Relaxed surfaces of CsTb7Cu12Ni4As2Si14 (P4/mmm)

Miller indices refer to the conventional cell with roughly a = 4.0 Å, c = 41.7 Å. A slab's termination, or an adsorbate's site, needn't be the most stable one. Unless it was free, the lattice is the bulk crystal's, which may come from another functional.

A (115) slab (8 As, 4 Cs, 48 Cu, 16 Ni, 56 Si and 28 Tb atoms), relaxed in r2SCAN with the first 70 atoms held:
160
Lattice="5.6138 0 0 2.8069 43.9213 0 0 0 28.9933" pbc="T T F"
Cu 4.21 37.237 12.202
Cu 7.017 37.237 12.202
Si 2.807 15.5 12.277
Tb 2.807 24.212 12.253
Cu 1.403 11.554 12.428
Cu 4.21 11.554 12.428
Si 2.807 33.346 12.371
Si 2.807 7.658 12.595
Si 5.614 25.304 12.621
Ni 1.403 21.514 12.824
Ni 4.21 21.514 12.824
Tb 5.614 34.521 12.767
As 2.807 43.483 12.827
Tb 5.614 8.764 12.968
Si 5.614 17.671 13.009
Si 2.807 35.564 13.119
Si 2.807 9.884 13.346
Cu 4.21 31.665 13.285
Cu 7.017 31.665 13.285
Tb 2.807 18.821 13.397
Si 2.807 27.759 13.449
Cu 1.403 5.978 13.51
Cu 4.21 5.978 13.51
Si 2.807 2.079 13.676
Si 5.614 19.972 13.785
Tb 5.614 28.879 13.827
Tb 5.614 3.122 14.028
Ni 1.403 16.129 13.97
Ni 4.21 16.129 13.97
As 5.614 38.081 13.967
Si 5.614 12.339 14.173
Si 2.807 29.984 14.199
Si 2.807 4.296 14.424
Cu 4.21 26.089 14.367
Cu 7.017 26.089 14.367
Tb 2.807 13.431 14.542
Si 2.807 22.143 14.517
Cu 1.403 0.405 14.593
Cu 4.21 0.405 14.593
Cs 2.807 40.334 14.727
Si 5.614 14.603 14.937
Tb 5.614 23.315 14.913
Cu 4.21 36.341 14.862
Cu 7.017 36.341 14.862
Si 5.614 32.449 15.031
Cu 1.403 10.657 15.087
Cu 4.21 10.657 15.087
Si 5.614 6.761 15.255
Si 2.807 24.407 15.281
Tb 2.807 33.624 15.427
Ni 1.403 20.617 15.484
Ni 4.21 20.617 15.484
As 5.614 42.587 15.487
Tb 2.807 7.867 15.628
Si 2.807 16.774 15.669
Si 5.614 34.667 15.778
Cu 4.21 30.768 15.945
Cu 7.017 30.768 15.945
Si 5.614 8.987 16.005
Tb 5.614 17.925 16.057
Si 5.614 26.862 16.109
Cu 1.403 5.081 16.169
Cu 4.21 5.081 16.169
Si 5.614 1.182 16.335
Si 2.807 19.075 16.445
Tb 2.807 27.982 16.486
Ni 1.403 15.232 16.63
Ni 4.21 15.232 16.63
As 2.807 37.184 16.627
Tb 2.807 2.225 16.687
Si 2.807 3.839 8.145
As 5.614 36.252 8.172
Cu 1.525 7.784 8.42
Cu 4.089 7.784 8.42
Si 5.614 14.223 8.678
Tb 5.614 4.922 8.795
Si 2.807 5.996 8.999
Cs 2.807 42.499 9.024
Tb 2.807 15.281 9.305
Cu 1.525 2.357 9.411
Cu 4.088 2.357 9.411
Cu 4.182 37.761 9.482
Cu 7.046 37.761 9.482
Si 5.614 34.156 9.598
Si 5.614 16.265 9.745
Cu 1.329 12.629 9.781
Cu 4.285 12.629 9.781
Si 5.614 8.668 9.851
As 2.807 0.458 10.057
Tb 2.807 35.287 10.114
Tb 2.807 9.763 10.378
Si 2.807 18.611 10.428
Si 5.614 10.876 10.584
Si 5.614 36.304 10.634
Si 5.614 28.65 10.701
Cu 4.226 32.613 10.67
Cu 7.002 32.613 10.67
Cu 1.41 6.893 10.844
Cu 4.204 6.893 10.844
Tb 5.614 19.711 10.813
As 2.807 38.949 10.913
Si 5.614 2.981 11.021
Si 2.807 20.785 11.21
Tb 2.807 29.771 11.242
Ni 1.4 17.052 11.273
Ni 4.213 17.052 11.273
Tb 2.807 4.107 11.445
Si 5.614 30.864 11.438
Si 2.807 13.228 11.463
Si 5.614 5.219 11.749
Cu 4.294 27.075 11.811
Cu 6.934 27.075 11.811
Cu 1.416 1.283 11.9
Cu 4.198 1.283 11.9
Si 5.614 23.051 11.949
Tb 5.614 14.351 11.963
Cs 5.614 41.254 12.016
Si 2.807 11.407 16.947
Si 5.614 29.094 16.874
Si 5.614 3.433 17.06
Cu 4.178 25.21 17.057
Cu 7.05 25.21 17.057
Tb 5.614 12.57 17.239
Si 5.614 21.262 17.172
Cu 4.29 43.458 17.172
Cu 6.938 43.458 17.172
Cu 4.09 35.307 17.413
Cu 7.138 35.307 17.413
Tb 2.807 22.356 17.51
Si 2.807 13.695 17.602
Cu 1.462 9.633 17.696
Cu 4.152 9.633 17.696
Cs 5.614 39.216 17.692
Si 2.807 5.917 17.848
Si 2.807 31.582 17.781
Si 5.614 23.535 17.972
Tb 5.614 32.66 17.99
Ni 1.396 19.728 18.096
Ni 4.218 19.728 18.096
Tb 5.614 6.948 18.192
Si 5.614 15.897 18.324
Cu 4.123 29.775 18.501
Cu 7.105 29.775 18.501
Si 2.807 33.754 18.612
As 5.614 0.493 18.691
Si 2.807 8.027 18.779
Tb 2.807 17.014 18.758
Si 2.807 26.022 18.895
Ni 1.383 14.391 19.144
Ni 4.231 14.391 19.144
Si 5.614 18.188 19.089
Tb 5.614 27.082 19.076
Cu 4.093 24.18 19.58
Cu 7.135 24.18 19.58
Si 2.807 28.22 19.653
Si 2.807 20.399 19.799
Tb 5.614 21.475 20.194
Ni 1.434 18.872 20.617
Ni 4.179 18.872 20.617
Si 2.807 22.586 20.702

A (102) slab (6 As, 3 Cs, 36 Cu, 12 Ni, 42 Si and 21 Tb atoms), relaxed in r2SCAN with the first 60 atoms held:
120
Lattice="3.9696 0 0 0 42.3691 0 0 0 30.5751" pbc="T T F"
Tb 1.985 15.411 12.449
Si 0 26.231 12.493
Cu 0 37.579 12.637
Cu 1.985 27.51 12.737
Si 0 6.499 12.77
Ni 0 17.743 12.894
As 1.985 38.918 12.892
Cu 1.985 7.778 13.014
Si 1.985 18.877 13.111
Tb 0 29.937 13.2
Tb 0 10.201 13.476
Si 1.985 21.261 13.565
Cu 1.985 32.36 13.662
As 1.985 1.22 13.783
Ni 0 22.395 13.782
Cu 1.985 12.628 13.939
Si 0 33.638 13.906
Cu 0 2.559 14.039
Si 0 13.906 14.183
Tb 1.985 24.727 14.227
Si 0 35.937 14.344
Tb 1.985 4.91 14.487
Si 0 16.254 14.631
Cu 1.985 37.207 14.587
Cu 0 27.138 14.686
Ni 1.985 17.371 14.844
Si 1.985 28.404 14.928
Cu 0 7.406 14.964
Si 1.985 8.683 15.207
Tb 0 19.697 15.288
Cs 0 40.881 15.288
Si 1.985 30.711 15.368
Si 1.985 10.99 15.647
Cu 0 31.988 15.612
Ni 1.985 22.023 15.731
Cu 0 12.256 15.889
Si 0 23.14 15.944
Cu 1.985 2.187 15.989
Tb 1.985 34.484 16.088
Si 0 3.457 16.231
Tb 1.985 14.667 16.349
Si 0 25.488 16.392
Cu 0 36.835 16.536
Cu 1.985 26.766 16.636
Si 0 5.756 16.669
Ni 0 16.999 16.793
As 1.985 38.174 16.792
Cu 1.985 7.034 16.913
Si 1.985 18.133 17.01
Tb 0 29.193 17.099
Tb 0 9.457 17.375
Si 1.985 20.517 17.465
Cu 1.985 31.616 17.561
As 1.985 0.476 17.683
Ni 0 21.651 17.681
Cu 1.985 11.884 17.838
Si 0 32.894 17.805
Cu 0 1.815 17.938
Si 0 13.162 18.082
Tb 1.985 23.983 18.126
Si 0 5.248 8.272
Cu 1.985 4.042 8.385
Si 0 7.523 8.773
Cu 1.985 8.555 9.239
Si 1.985 22.268 9.619
Tb 0 10.919 9.679
As 1.985 2.145 9.827
Cu 0 3.499 9.946
Si 0 14.629 10.13
Ni 0 23.058 10.099
Cu 1.985 13.438 10.162
Tb 1.985 25.402 10.417
Tb 1.985 5.791 10.609
Si 0 17.002 10.636
Cu 0 27.952 10.947
Si 1.985 29.155 10.908
Cu 0 8.181 11.112
Ni 1.985 17.936 11.13
Cs 0 41.77 11.191
Si 1.985 9.465 11.332
Tb 0 20.408 11.285
Si 1.985 31.495 11.349
Si 1.985 11.77 11.736
Cu 0 32.597 11.834
Ni 1.985 22.763 11.863
Cu 0 13.042 11.984
Cu 1.985 2.953 12.092
Si 0 23.9 12.123
Si 0 4.206 12.283
Tb 1.985 35.169 12.311
Tb 1.985 4.224 18.264
Si 0 35.188 18.293
Si 0 15.494 18.452
Cu 1.985 36.441 18.484
Cu 0 26.352 18.592
Cu 0 6.797 18.741
Ni 1.985 16.63 18.712
Si 1.985 27.624 18.839
Si 1.985 7.899 19.226
Si 1.985 29.929 19.243
Tb 0 18.986 19.29
Ni 1.985 21.458 19.445
Cs 0 39.993 19.384
Cu 0 31.213 19.463
Cu 0 11.441 19.628
Si 1.985 10.239 19.667
Si 0 22.392 19.939
Tb 1.985 33.603 19.966
Tb 1.985 13.991 20.158
Si 0 24.765 20.445
Cu 1.985 25.956 20.413
Ni 0 16.335 20.476
Cu 0 35.894 20.629
As 1.985 37.248 20.748
Tb 0 28.475 20.896
Si 1.985 17.126 20.956
Cu 1.985 30.839 21.336
Si 0 31.87 21.803
Cu 1.985 35.352 22.191
Si 0 34.146 22.303

A (114) slab (8 As, 4 Cs, 48 Cu, 16 Ni, 56 Si and 28 Tb atoms), relaxed in r2SCAN with the first 61 atoms held:
160
Lattice="5.6138 0 0 0 43.1065 0 0 0 27.1202" pbc="T T F"
Si 2.807 30.551 11.531
Tb 0 9.295 11.611
Si 0 20.532 11.736
Cu 1.403 36.936 11.8
Cu 4.21 36.936 11.8
Si 2.807 10.437 11.919
Cu 1.403 26.674 11.939
Cu 4.21 26.674 11.939
As 0 0.102 12.039
Ni 1.403 16.708 12.158
Ni 4.21 16.708 12.158
Si 0 33.063 12.209
Cu 1.403 6.548 12.324
Cu 4.21 6.548 12.324
Si 2.807 22.744 12.332
Tb 2.807 34.259 12.532
Si 0 12.937 12.594
Si 2.807 2.666 12.73
Tb 0 23.939 12.655
Si 0 35.323 12.818
Tb 2.807 14.05 12.894
Tb 0 3.729 13.017
Si 2.807 25.052 12.955
Si 0 15.245 13.216
Cu 1.403 31.441 13.225
Cu 4.21 31.441 13.225
Si 2.807 4.926 13.34
Ni 1.403 21.281 13.391
Ni 4.21 21.281 13.391
As 2.807 37.887 13.51
Cu 1.403 11.315 13.61
Cu 4.21 11.315 13.61
Si 0 27.552 13.629
Cu 1.403 1.053 13.749
Cu 4.21 1.053 13.749
Si 2.807 17.457 13.813
Tb 2.807 28.694 13.937
Si 0 7.438 14.018
Tb 0 18.629 14.129
Cs 0 40.182 14.129
Si 0 29.82 14.241
Tb 2.807 8.564 14.321
Si 2.807 19.801 14.446
Cu 1.403 36.205 14.51
Cu 4.21 36.205 14.51
Si 0 9.706 14.629
Cu 1.403 25.942 14.649
Cu 4.21 25.942 14.649
As 2.807 42.478 14.749
Ni 1.403 15.977 14.868
Ni 4.21 15.977 14.868
Si 2.807 32.332 14.919
Cu 1.403 5.817 15.034
Cu 4.21 5.817 15.034
Si 0 22.013 15.042
Tb 0 33.528 15.242
Si 2.807 12.206 15.304
Si 0 1.935 15.44
Tb 2.807 23.207 15.365
Si 2.807 34.591 15.528
Tb 0 13.319 15.604
Si 0 29.075 8.124
Cs 0 41.767 8.298
Si 0 8.774 8.425
Cu 1.301 12.749 8.42
Cu 4.313 12.749 8.42
Si 2.807 18.973 8.433
Cu 1.32 2.387 8.558
Cu 4.293 2.387 8.558
Tb 2.807 30.178 8.63
Tb 0 20.13 8.805
Si 0 31.248 8.889
Tb 2.807 9.935 8.962
As 2.807 0.745 9.092
Si 0 11.005 9.063
Si 2.807 21.162 9.154
Cu 1.316 27.527 9.299
Cu 4.298 27.527 9.299
Si 2.807 33.686 9.43
Cu 1.517 37.628 9.362
Cu 4.096 37.628 9.362
Ni 1.478 17.556 9.562
Ni 4.136 17.556 9.562
Cu 1.377 7.375 9.68
Cu 4.237 7.375 9.68
Si 0 23.478 9.677
Si 2.807 13.746 9.788
Tb 0 34.849 9.85
Si 0 3.479 10.016
Tb 2.807 24.636 9.981
Si 2.807 35.902 10.012
Si 0 25.763 10.114
Tb 0 14.92 10.209
Tb 2.807 4.547 10.362
Si 2.807 16.007 10.504
Cu 1.407 32.172 10.501
Cu 4.206 32.172 10.501
Si 0 5.716 10.552
As 0 38.793 10.586
Ni 1.403 22.035 10.663
Ni 4.211 22.035 10.663
Cu 1.389 12.034 10.888
Cu 4.224 12.034 10.888
Si 2.807 28.28 10.889
Cu 1.433 1.779 11.037
Cu 4.181 1.779 11.037
Si 0 18.184 11.112
Si 2.807 8.165 11.312
Tb 0 29.481 11.302
Cs 2.807 41.014 11.413
Tb 2.807 19.372 11.5
Tb 2.807 2.946 15.639
Si 0 24.338 15.727
Si 2.807 14.519 15.923
Cu 1.395 30.726 15.933
Cu 4.219 30.726 15.933
Si 0 4.198 16.043
Ni 1.404 20.555 16.056
Ni 4.21 20.555 16.056
As 0 37.119 16.287
Cu 1.408 10.555 16.361
Cu 4.205 10.555 16.361
Si 2.807 26.772 16.436
Cu 1.36 0.274 16.463
Cu 4.254 0.274 16.463
Si 0 16.738 16.529
Tb 0 27.848 16.578
Si 2.807 6.731 16.836
Tb 2.807 17.873 16.876
Tb 0 7.836 16.985
Si 0 19.078 17.135
Si 2.807 29.018 17.052
Cu 1.468 35.49 17.222
Cu 4.145 35.49 17.222
Cu 1.49 25.06 17.342
Cu 4.123 25.06 17.342
Si 2.807 8.977 17.388
Ni 1.323 15.161 17.466
Ni 4.291 15.161 17.466
Cu 1.5 4.951 17.629
Cu 4.114 4.951 17.629
Si 2.807 21.314 17.722
Cs 2.807 39.339 17.684
Si 0 31.803 17.768
Tb 2.807 32.777 17.926
Si 0 11.492 17.996
Si 2.807 1.151 18.053
Tb 0 22.398 18.057
Tb 2.807 12.565 18.224
Si 0 34.072 18.333
As 0 42.578 18.303
Tb 0 2.309 18.382
Cu 1.266 30.01 18.392
Cu 4.348 30.01 18.392
Si 2.807 23.535 18.529
Si 0 13.73 18.58
Ni 1.439 19.83 18.625
Ni 4.175 19.83 18.625
Si 2.807 3.356 18.756
As 2.807 35.268 19.223

A (114) slab (8 As, 4 Cs, 48 Cu, 16 Ni, 56 Si and 28 Tb atoms), relaxed in r2SCAN with the first 61 atoms held:
160
Lattice="5.6138 0 0 0 43.1065 0 0 0 27.1012" pbc="T T F"
Tb 0 17.167 11.519
Cs 0 38.72 11.519
Si 0 28.358 11.631
Tb 2.807 7.102 11.711
Si 2.807 18.338 11.835
Cu 1.403 34.743 11.9
Cu 4.21 34.743 11.9
Si 0 8.243 12.019
Cu 1.403 24.48 12.039
Cu 4.21 24.48 12.039
As 2.807 41.015 12.139
Ni 1.403 14.515 12.257
Ni 4.21 14.515 12.257
Si 2.807 30.87 12.309
Cu 1.403 4.355 12.424
Cu 4.21 4.355 12.424
Si 0 20.551 12.432
Tb 0 32.066 12.632
Si 2.807 10.744 12.694
Si 0 0.473 12.83
Tb 2.807 21.745 12.754
Si 2.807 33.129 12.918
Tb 0 11.857 12.994
Tb 2.807 1.536 13.117
Si 0 22.858 13.055
Si 2.807 13.051 13.316
Cu 1.403 29.248 13.325
Cu 4.21 29.248 13.325
Si 0 2.733 13.44
Ni 1.403 19.088 13.491
Ni 4.21 19.088 13.491
As 0 35.693 13.61
Cu 1.403 9.122 13.71
Cu 4.21 9.122 13.71
Si 2.807 25.359 13.729
Cu 1.403 41.966 13.849
Cu 4.21 41.966 13.849
Si 0 15.264 13.913
Tb 0 26.501 14.037
Si 2.807 5.244 14.117
Tb 2.807 16.436 14.229
Cs 2.807 37.989 14.229
Si 2.807 27.627 14.341
Tb 0 6.371 14.421
Si 0 17.607 14.545
Cu 1.403 34.012 14.61
Cu 4.21 34.012 14.61
Si 2.807 7.512 14.729
Cu 1.403 23.749 14.749
Cu 4.21 23.749 14.749
As 0 40.284 14.849
Ni 1.403 13.784 14.968
Ni 4.21 13.784 14.968
Si 0 30.138 15.019
Cu 1.403 3.624 15.134
Cu 4.21 3.624 15.134
Si 2.807 19.82 15.142
Tb 2.807 31.335 15.342
Si 0 10.013 15.404
Tb 0 21.014 15.464
Si 2.807 42.848 15.54
As 0 33.389 7.922
Si 2.807 26.825 8.232
Cs 2.807 39.565 8.379
Si 2.807 6.581 8.526
Cu 1.501 10.553 8.518
Cu 4.113 10.553 8.518
Si 0 16.786 8.499
Cu 1.479 0.171 8.668
Cu 4.135 0.171 8.668
Tb 0 27.938 8.717
Tb 2.807 17.943 8.89
Si 2.807 29.026 8.896
Tb 0 7.742 9.061
Cu 1.438 35.028 9.093
Cu 4.176 35.028 9.093
Si 2.807 8.813 9.16
Si 0 18.985 9.22
As 0 41.626 9.204
Cu 1.484 25.303 9.416
Cu 4.13 25.303 9.416
Ni 1.33 15.362 9.637
Ni 4.284 15.362 9.637
Si 0 31.529 9.596
Cu 1.431 5.18 9.782
Cu 4.182 5.18 9.782
Si 2.807 21.273 9.779
Si 0 11.557 9.888
Tb 2.807 32.64 9.941
Si 2.807 1.278 10.112
Tb 0 22.42 10.074
Si 2.807 23.55 10.223
Tb 2.807 12.727 10.308
Si 0 33.734 10.4
As 2.807 36.315 10.45
Tb 0 2.349 10.463
Cu 1.436 29.961 10.545
Cu 4.178 29.961 10.545
Si 2.807 3.517 10.649
Si 0 13.821 10.599
Ni 1.398 19.833 10.758
Ni 4.216 19.833 10.758
Cu 1.418 9.841 10.986
Cu 4.196 9.841 10.986
Si 0 26.087 10.998
Cu 1.372 42.685 11.14
Cu 4.242 42.685 11.14
Si 2.807 15.986 11.199
Si 0 5.971 11.41
Tb 2.807 27.295 11.392
Tb 2.807 11.093 15.637
Si 0 32.413 15.647
Tb 0 0.752 15.738
Si 2.807 22.142 15.826
Si 0 12.32 16.009
Cu 1.414 28.53 16.034
Cu 4.2 28.53 16.034
Si 2.807 2.006 16.145
Ni 1.402 18.361 16.155
Ni 4.212 18.361 16.155
As 2.807 34.983 16.394
Cu 1.393 8.355 16.458
Cu 4.22 8.355 16.458
Si 0 24.562 16.533
Si 2.807 14.553 16.625
Cu 1.449 41.192 16.562
Cu 4.165 41.192 16.562
Tb 2.807 25.661 16.681
Si 0 4.536 16.934
Tb 0 15.681 16.972
Tb 2.807 5.641 17.084
Si 0 26.81 17.128
Si 2.807 16.887 17.235
Cu 1.509 33.172 17.225
Cu 4.105 33.172 17.225
Cu 1.32 22.861 17.446
Cu 4.294 22.861 17.446
Si 0 6.779 17.492
Ni 1.485 12.967 17.541
Ni 4.128 12.967 17.541
Cs 0 37.45 17.566
Cu 1.305 2.754 17.73
Cu 4.309 2.754 17.73
Si 0 19.119 17.82
Si 2.807 29.54 17.828
Tb 0 30.612 17.982
Si 2.807 9.298 18.079
Si 0 42.073 18.145
Tb 2.807 20.2 18.156
Tb 0 10.377 18.31
As 2.807 40.373 18.395
Tb 2.807 0.111 18.479
Cu 1.522 27.788 18.5
Cu 4.092 27.788 18.5
Si 2.807 31.753 18.549
Si 2.807 11.535 18.638
Si 0 21.339 18.632
Ni 1.366 17.636 18.726
Ni 4.248 17.636 18.726
Si 0 1.164 18.866
